Relaxed structures: β-Al0.75In0.25GaO3/β-Al1.5Ga0.5O3 on β-Al0.5Ga1.5O3(001)

Each layer is strained to the substrate's lattice, and an alloy is one ordered cell. In a superlattice, the layers' middles were held while the interfaces relaxed.

A superlattice of the two layers (Al22Ga15In3O60), relaxed in r2SCAN:
100
Lattice="12.142 0 0 0 3.007 0 5.215 0 27.793" pbc="T T T"
O 8.083 1.504 0.469
O 1.804 0 0.658
Ga 4.525 1.504 1.115
Ga 10.818 0 1.22
O 5.517 0 1.423
O 11.821 1.504 1.512
In 7.58 0 1.809
Al 1.479 1.504 1.811
O 3.267 1.504 2.475
O 9.593 0 2.631
O 1.333 0 3.173
O 7.49 1.504 3.364
Al 3.13 0 3.815
Al 9.377 1.504 3.993
O 4.978 0 4.141
O 11.211 1.504 4.292
Ga 5.993 1.504 4.461
Ga 12.213 0 4.572
O 2.803 1.504 4.921
O 9.085 0 5.088
O 6.646 1.504 6.142
O 12.652 0 6.372
Ga 3.119 1.504 6.724
Ga 9.465 0 6.888
O 4.122 0 7.03
O 10.478 1.504 7.174
In 6.186 0 7.489
Al 12.271 1.504 7.507
O 1.92 1.504 8.156
O 8.223 0 8.293
O 12.117 0 8.854
O 6.123 1.504 9.039
Al 13.92 0 9.487
Al 8.013 1.504 9.663
O 3.624 0 9.807
O 9.849 1.504 9.959
Ga 4.627 1.504 10.128
Ga 10.852 0 10.246
O 13.571 1.504 10.593
O 7.712 0 10.748
O 5.273 1.504 11.809
O 11.289 0 12.049
Ga 13.871 1.504 12.395
Ga 8.102 0 12.53
O 2.732 0 12.687
O 9.117 1.504 12.816
In 4.788 0 13.142
Al 10.903 1.504 13.178
O 12.677 1.504 13.832
O 6.846 0 13.905
O 10.722 0 14.556
O 4.749 1.504 14.693
Al 12.557 0 15.165
Al 6.648 1.504 15.251
O 14.419 0 15.436
O 8.504 1.504 15.518
Al 9.399 0 15.785
Ga 3.263 1.504 15.81
O 6.348 0 16.348
O 12.292 1.504 16.285
O 9.76 0 17.512
O 3.766 1.504 17.552
Al 6.694 0 18.061
Ga 12.738 1.504 18.058
O 13.775 0 18.348
O 7.598 1.504 18.321
Al 3.498 0 18.644
Al 9.466 1.504 18.62
O 5.343 0 19.258
O 11.305 1.504 19.27
O 9.309 0 20.01
O 15.489 1.504 19.999
Al 11.154 0 20.624
Al 5.186 1.504 20.648
O 13.019 0 20.92
O 7.054 1.504 20.947
Al 7.966 0 21.225
Ga 14.051 1.504 21.21
O 10.872 1.504 21.73
O 4.905 0 21.761
O 8.339 0 22.946
O 14.515 1.504 22.977
Al 5.279 0 23.482
Ga 11.336 1.504 23.497
O 12.369 0 23.799
O 6.185 1.504 23.759
Al 14.249 0 24.086
Al 8.043 1.504 24.061
O 16.094 0 24.71
O 9.893 1.504 24.698
O 7.887 0 25.437
O 14.098 1.504 25.414
Al 9.721 0 26.039
Al 15.952 1.504 26.11
O 11.582 0 26.365
O 5.682 1.504 26.439
Ga 12.636 1.504 26.576
Al 6.595 0 26.726
O 9.395 1.504 27.125
O 15.675 0 27.204
